Relaxed surfaces of GaAl4Sb5 (I-4)

Miller indices refer to the conventional cell with roughly a = 9.7 Å, c = 6.1 Å. A slab's termination, or an adsorbate's site, needn't be the most stable one. Unless it was free, the lattice is the bulk crystal's, which may come from another functional.

A (312) slab (20 Al, 5 Ga and 25 Sb atoms), relaxed in r2SCAN+rVV10 with the first 10 atoms held:
50
Lattice="7.5279 0 0 2.5059 17.7447 0 0 0 22.9959" pbc="T T F"
Sb 3.753 2.663 11.503
Ga 1.256 3.547 11.499
Sb 1.258 6.196 11.498
Al 6.279 7.094 11.501
Sb 6.277 9.759 11.487
Al 3.765 10.651 11.498
Sb 3.767 13.314 11.509
Al 8.778 14.19 11.503
Sb 8.781 16.855 11.499
Al 6.267 17.742 11.494
Sb 3.917 2.759 6.897
Sb 1.413 6.32 6.881
Sb 6.447 9.889 6.899
Sb 3.917 13.422 6.882
Sb 8.919 16.975 6.893
Ga 4.125 0.256 7.671
Al 1.623 3.813 7.683
Al 6.647 7.367 7.661
Al 4.132 10.91 7.663
Al 9.15 14.459 7.675
Al 2.456 7.061 9.239
Al 4.969 14.153 9.241
Al 9.99 17.71 9.246
Al 4.964 3.519 9.252
Sb 4.985 6.193 9.332
Sb 2.471 9.737 9.336
Ga 7.489 10.615 9.255
Sb 7.493 13.274 9.34
Sb 4.984 16.827 9.334
Sb 7.49 2.638 9.351
Sb 7.495 2.633 13.65
Sb 4.985 6.184 13.66
Sb 2.47 9.734 13.658
Al 7.472 10.615 13.747
Sb 7.489 13.289 13.67
Ga 4.978 14.168 13.743
Sb 4.983 16.828 13.66
Al 4.969 3.512 13.757
Al 2.461 7.058 13.755
Al 9.986 17.704 13.757
Al 4.136 0.261 15.331
Al 1.624 3.814 15.319
Ga 6.632 7.351 15.329
Al 4.13 10.912 15.326
Al 9.151 14.466 15.339
Sb 3.918 2.774 16.114
Sb 1.394 6.325 16.109
Sb 6.424 9.854 16.101
Sb 3.936 13.433 16.096
Sb 8.94 16.978 16.122

A (120) slab (20 Al, 5 Ga and 25 Sb atoms), relaxed in r2SCAN+rVV10:
50
Lattice="6.1486 0 0 0 21.7298 0 0 0 22.9894" pbc="T T F"
Sb 4.52 2.17 6.882
Sb 4.541 6.532 6.889
Sb 4.544 10.855 6.887
Sb 4.499 15.211 6.902
Sb 4.528 19.555 6.884
Al 5.794 0 7.672
Al 5.794 4.342 7.674
Ga 5.813 8.694 7.671
Al 5.802 13.045 7.667
Al 5.8 17.378 7.666
Al 3.241 2.163 9.239
Al 3.235 6.522 9.234
Al 3.242 10.871 9.235
Al 3.243 19.557 9.237
Sb 1.692 4.342 9.326
Sb 1.687 8.697 9.334
Sb 1.694 13.048 9.325
Ga 3.237 15.214 9.262
Sb 1.692 17.379 9.329
Sb 1.681 21.725 9.338
Ga 0.115 0 11.495
Sb 4.71 2.166 11.495
Al 0.125 4.343 11.495
Sb 4.706 6.516 11.489
Al 0.121 8.691 11.5
Sb 4.705 10.865 11.495
Al 0.121 13.038 11.489
Sb 4.706 15.214 11.5
Al 0.125 17.387 11.494
Sb 4.71 19.564 11.494
Sb 1.681 0.005 13.651
Sb 1.692 4.351 13.66
Ga 3.237 6.516 13.727
Sb 1.694 8.682 13.664
Sb 1.687 13.033 13.656
Sb 1.692 17.388 13.664
Al 3.243 2.173 13.752
Al 3.242 10.859 13.755
Al 3.235 15.208 13.755
Al 3.241 19.567 13.75
Al 5.794 0 15.318
Al 5.8 4.352 15.324
Al 5.802 8.685 15.323
Ga 5.813 13.036 15.318
Al 5.794 17.387 15.315
Sb 4.528 2.175 16.106
Sb 4.499 6.519 16.087
Sb 4.544 10.875 16.102
Sb 4.541 15.197 16.1
Sb 4.52 19.559 16.107

A (100) slab (24 Al, 6 Ga and 30 Sb atoms), relaxed in r2SCAN+rVV10 with the first 24 atoms held:
60
Lattice="9.7179 0 0 0 12.2972 0 0 0 28.8568" pbc="T T F"
Ga 4.859 3.074 11.999
Sb 0 4.611 11.999
Ga 4.859 9.223 11.999
Sb 0 10.76 11.999
Sb 6.796 1.547 12.965
Al 1.949 6.147 12.972
Sb 6.796 7.695 12.965
Al 1.949 12.295 12.972
Al 8.744 3.076 13.948
Sb 3.893 4.602 13.936
Al 8.744 9.225 13.948
Sb 3.893 10.751 13.936
Al 5.832 0.002 14.909
Sb 0.966 1.528 14.921
Al 5.832 6.151 14.909
Sb 0.966 7.676 14.921
Al 2.91 3.072 15.884
Sb 7.781 4.621 15.892
Al 2.91 9.221 15.884
Sb 7.781 10.77 15.892
Ga 0 0 16.858
Sb 4.859 1.537 16.858
Ga 0 6.149 16.858
Sb 4.859 7.686 16.858
Sb 4.242 2.062 7.132
Sb 2.307 4.151 7.808
Sb 2.099 10.596 7.888
Ga 9.428 11.498 8.163
Al 6.319 2.67 8.585
Sb 8.94 7.434 8.819
Al 7.738 9.729 8.79
Al 3.699 0.129 8.978
Sb 8.719 1.606 9.028
Al 3.629 5.647 9.491
Al 0.951 9.22 9.915
Al 1.044 3.14 9.996
Sb 5.703 10.845 10.036
Sb 5.969 4.714 10.177
Al 7.741 0.024 11.022
Al 7.937 6.325 10.999
Sb 2.895 7.702 11.004
Sb 2.884 1.544 11.075
Al 6.832 9.254 17.836
Sb 1.975 10.767 17.782
Al 6.643 3.244 17.858
Sb 1.964 4.628 17.853
Sb 8.608 1.637 18.686
Sb 8.875 7.776 18.815
Al 3.814 0.067 18.862
Al 3.909 6.145 18.94
Al 1.229 2.572 19.367
Sb 5.856 10.832 19.835
Al 1.164 9.352 19.88
Sb 5.641 4.362 20.034
Al 6.843 6.656 20.061
Al 8.257 11.894 20.278
Ga 5.153 8.424 20.695
Sb 2.764 7.52 20.968
Sb 2.551 1.077 21.05
Sb 0.619 11.283 21.727

A (130) slab (32 Al, 8 Ga and 40 Sb atoms), relaxed in r2SCAN+rVV10:
80
Lattice="6.1486 0 0 0 30.7306 0 0 0 26.5722" pbc="T T F"
Sb 4.715 2.485 7.515
Sb 1.167 18.004 7.521
Sb 5.444 28.453 7.571
Sb 4.671 6.989 7.954
Sb 1.188 22.395 8.035
Al 6.045 0.265 8.208
Al 5.913 4.677 8.497
Sb 4.709 11.545 8.524
Al 1.948 15.595 8.459
Al 2.449 20.072 8.563
Ga 5.848 9.184 8.94
Ga 2.456 24.463 9.046
Sb 1.419 27 9.125
Al 0.156 13.688 9.226
Al 3.481 28.743 9.463
Sb 4.395 15.586 9.614
Sb 1.964 0.208 9.809
Al 5.926 17.78 9.786
Al 3.437 2.414 9.873
Sb 1.817 4.535 10.153
Al 3.281 6.769 10.232
Sb 4.484 19.981 10.24
Al 6.023 22.178 10.383
Sb 1.777 8.979 10.557
Al 3.291 11.215 10.808
Sb 4.512 24.39 10.784
Al 0.035 26.463 11.371
Sb 1.558 13.19 11.456
Sb 4.759 28.62 11.77
Ga 2.984 15.361 11.851
Ga 0.315 30.671 11.94
Sb 1.334 17.477 12.01
Sb 4.938 2.123 12.076
Al 0.296 4.31 12.354
Sb 4.82 6.45 12.421
Al 2.896 19.634 12.376
Sb 1.417 21.853 12.575
Al 0.152 8.652 12.682
Al 3.051 23.955 13.008
Sb 4.677 10.765 13.077
Sb 1.603 26.112 13.495
Al 6.125 12.922 13.564
Al 3.226 28.225 13.89
Sb 4.491 15.023 13.998
Al 3.37 1.836 14.218
Al 5.97 17.243 14.197
Sb 1.745 30.427 14.152
Sb 1.864 4.023 14.496
Ga 3.389 6.206 14.632
Sb 4.408 19.4 14.562
Ga 6.059 21.516 14.722
Sb 1.685 8.257 14.802
Sb 4.633 23.687 15.117
Al 3.11 10.414 15.202
Sb 1.438 12.487 15.788
Al 0.217 25.662 15.764
Sb 4.851 27.898 16.015
Al 2.948 14.698 16.19
Sb 1.41 16.895 16.332
Al 0.206 30.108 16.341
Sb 4.891 1.611 16.419
Al 0.363 3.732 16.699
Sb 5.038 5.938 16.763
Al 2.852 19.097 16.786
Sb 1.321 21.291 16.958
Al 0.406 8.133 17.109
Al 3.231 23.189 17.347
Sb 4.494 9.876 17.447
Ga 5.53 12.414 17.526
Ga 2.774 27.693 17.633
Al 5.523 16.804 18.009
Sb 1.634 25.332 18.048
Al 2.838 1.469 18.075
Al 5.023 21.282 18.113
Al 2.971 5.881 18.365
Sb 4.263 14.482 18.537
Sb 1.596 29.888 18.618
Sb 2.369 8.423 19.001
Sb 1.641 3.661 19.057
Sb 4.241 18.873 19.051

A (101) slab (24 Al, 6 Ga and 30 Sb atoms), relaxed in r2SCAN+rVV10 with the first 28 atoms held:
60
Lattice="7.5279 0 0 -2.511 14.845 0 0 0 30.1338" pbc="T T F"
Ga 0 0 11.561
Ga -1.256 7.423 11.561
Sb 0.003 2.533 12.336
Sb -1.253 9.956 12.336
Al 5.024 3.391 12.602
Al 3.768 10.813 12.602
Sb 5.022 5.944 13.369
Sb 3.766 13.366 13.369
Al 2.51 6.793 13.641
Al 1.254 14.215 13.641
Sb 3.767 1.913 14.431
Sb 2.512 9.336 14.431
Al 1.25 2.753 14.682
Al -0.005 10.176 14.682
Sb 1.253 5.303 15.458
Sb -0.003 12.725 15.458
Al 6.267 6.152 15.713
Al 5.012 13.575 15.713
Sb -0.014 1.276 16.502
Sb -1.269 8.699 16.502
Ga 5.017 2.122 16.757
Ga 3.761 9.544 16.757
Sb 5.02 4.655 17.532
Sb 3.764 12.078 17.532
Al 2.513 5.513 17.798
Al 1.257 12.935 17.798
Sb 3.766 0.643 18.565
Sb 2.511 8.065 18.565
Sb -0.214 14.55 7.2
Sb 0.214 3.865 7.917
Sb -0.945 11.798 7.869
Al 0.329 1.227 8.066
Al 5.448 4.652 8.97
Sb 5.346 7.309 9.006
Al 4.247 12.151 8.963
Sb 3.555 14.641 9.302
Al 3.519 0.539 9.45
Al 2.998 7.944 9.946
Sb 3.718 3.107 10.229
Sb 2.52 10.552 10.197
Al 1.201 3.988 10.421
Al -0.067 11.477 10.426
Sb 1.242 6.525 11.29
Sb -0.037 13.953 11.382
Al 1.236 1.533 18.803
Al -0.046 8.816 18.918
Sb 1.175 4.093 19.591
Sb -0.018 11.412 19.575
Al 4.986 12.218 19.935
Al 6.145 4.95 19.965
Al 4.2 8.679 20.513
Sb 4.971 14.804 20.548
Sb -1.077 7.428 20.935
Al 5.036 0.948 21.014
Ga 2.747 3.044 21.434
Ga 1.648 12.035 21.504
Al 2.038 0.669 21.962
Sb 5.226 3.453 21.967
Sb 3.929 10.845 21.976
Sb 1.517 14.184 22.973
